Relaxed surfaces of Cu4Au2Te (P4/nmm)

Miller indices refer to the conventional cell with roughly a = 4.0 Å, c = 13.4 Å. A slab's termination, or an adsorbate's site, needn't be the most stable one. Unless it was free, the lattice is the bulk crystal's, which may come from another functional.

A (001) slab (4 Au, 8 Cu and 2 Te atoms), relaxed in r2SCAN:
14
Lattice="4.0938 0 0 0 4.0938 0 0 0 24.7906" pbc="T T F"
Te 0 2.047 7.051
Cu 2.047 0 7.516
Cu 0 0 8.881
Cu 2.047 2.047 8.881
Au 2.047 0 10.627
Au 0 2.047 10.688
Cu 0 0 12.395
Cu 2.047 2.047 12.395
Au 2.047 0 14.102
Au 0 2.047 14.164
Cu 0 0 15.91
Cu 2.047 2.047 15.91
Cu 0 2.047 17.275
Te 2.047 0 17.74

A (001) slab with H added as an adsorbate (8 Au, 16 Cu, 1 H and 4 Te atoms), relaxed in r2SCAN with the first 20 atoms held:
29
Lattice="4.0938 4.0938 0 -4.0938 4.0938 0 0 0 24.7906" pbc="T T F"
Te 0 2.047 5.801
Te 0 6.141 5.801
Cu -2.047 4.094 6.266
Cu 2.047 4.094 6.266
Cu 0 0 7.631
Cu -2.047 2.047 7.631
Cu 2.047 2.047 7.631
Cu 0 4.094 7.631
Au 0 2.047 9.438
Au -2.047 4.094 9.377
Au 2.047 4.094 9.377
Au 0 6.141 9.438
Cu 0 0 11.145
Cu -2.047 2.047 11.145
Cu 2.047 2.047 11.145
Cu 0 4.094 11.145
Au 0 2.047 12.914
Au -2.047 4.094 12.852
Au 2.047 4.094 12.852
Au 0 6.141 12.914
Cu 0 0.067 14.665
Cu -1.978 2.048 14.666
Cu 1.978 2.048 14.666
Cu 0 4.024 14.666
Cu 0 6.138 15.921
Cu 0 2.041 16.296
Te -2.047 4.096 16.441
Te 2.047 4.096 16.441
H 0 2.055 17.809

A (001) slab with H added as an adsorbate (8 Au, 16 Cu, 1 H and 4 Te atoms), relaxed in r2SCAN with the first 20 atoms held:
29
Lattice="4.0938 4.0938 0 -4.0938 4.0938 0 0 0 24.7906" pbc="T T F"
Te 0 2.047 5.801
Te 0 6.141 5.801
Cu -2.047 4.094 6.266
Cu 2.047 4.094 6.266
Cu 0 0 7.631
Cu -2.047 2.047 7.631
Cu 2.047 2.047 7.631
Cu 0 4.094 7.631
Au 0 2.047 9.438
Au -2.047 4.094 9.377
Au 2.047 4.094 9.377
Au 0 6.141 9.438
Cu 0 0 11.145
Cu -2.047 2.047 11.145
Cu 2.047 2.047 11.145
Cu 0 4.094 11.145
Au 0 2.047 12.914
Au -2.047 4.094 12.852
Au 2.047 4.094 12.852
Au 0 6.141 12.914
Cu -1.951 1.99 14.608
Cu -0.171 4.094 14.639
Cu -1.951 6.197 14.608
Cu 4.025 4.094 14.652
Cu 0.134 2.004 15.968
Cu 0.134 6.183 15.968
Te 1.603 4.094 16.5
Te -2.837 4.094 17.212
H -4.056 4.094 18.37

A (001) slab with CO added as an adsorbate (8 Au, 1 C, 16 Cu, 1 O and 4 Te atoms), relaxed in r2SCAN with the first 20 atoms held:
30
Lattice="4.0938 4.0938 0 -4.0938 4.0938 0 0 0 24.7906" pbc="T T F"
Te 0 2.047 5.801
Te 0 6.141 5.801
Cu -2.047 4.094 6.266
Cu 2.047 4.094 6.266
Cu 0 0 7.631
Cu -2.047 2.047 7.631
Cu 2.047 2.047 7.631
Cu 0 4.094 7.631
Au 0 2.047 9.438
Au -2.047 4.094 9.377
Au 2.047 4.094 9.377
Au 0 6.141 9.438
Cu 0 0 11.145
Cu -2.047 2.047 11.145
Cu 2.047 2.047 11.145
Cu 0 4.094 11.145
Au 0 2.047 12.914
Au -2.047 4.094 12.852
Au 2.047 4.094 12.852
Au 0 6.141 12.914
Cu 0 0.097 14.681
Cu -1.947 2.054 14.683
Cu 1.947 2.054 14.683
Cu 0 3.991 14.684
Cu 0 6.138 15.878
Cu 0 2.043 16.392
Te -2.048 4.104 16.434
Te 2.048 4.104 16.434
C 0 2.056 18.256
O 0 2.046 19.391

A (001) slab (8 Au, 16 Cu and 4 Te atoms), relaxed in r2SCAN with the first 20 atoms held:
28
Lattice="4.0938 4.0938 0 -4.0938 4.0938 0 0 0 24.7906" pbc="T T F"
Te 0 2.047 5.801
Te 0 6.141 5.801
Cu -2.047 4.094 6.266
Cu 2.047 4.094 6.266
Cu 0 0 7.631
Cu -2.047 2.047 7.631
Cu 2.047 2.047 7.631
Cu 0 4.094 7.631
Au 0 2.047 9.438
Au -2.047 4.094 9.377
Au 2.047 4.094 9.377
Au 0 6.141 9.438
Cu 0 0 11.145
Cu -2.047 2.047 11.145
Cu 2.047 2.047 11.145
Cu 0 4.094 11.145
Au 0 2.047 12.914
Au -2.047 4.094 12.852
Au 2.047 4.094 12.852
Au 0 6.141 12.914
Cu -2.047 2.051 14.658
Cu 2.047 2.051 14.658
Cu 0 4.09 14.659
Cu 0 8.185 14.658
Cu 0 2.042 16.02
Cu 0 6.137 16.019
Te -2.047 4.099 16.487
Te 2.047 4.099 16.487
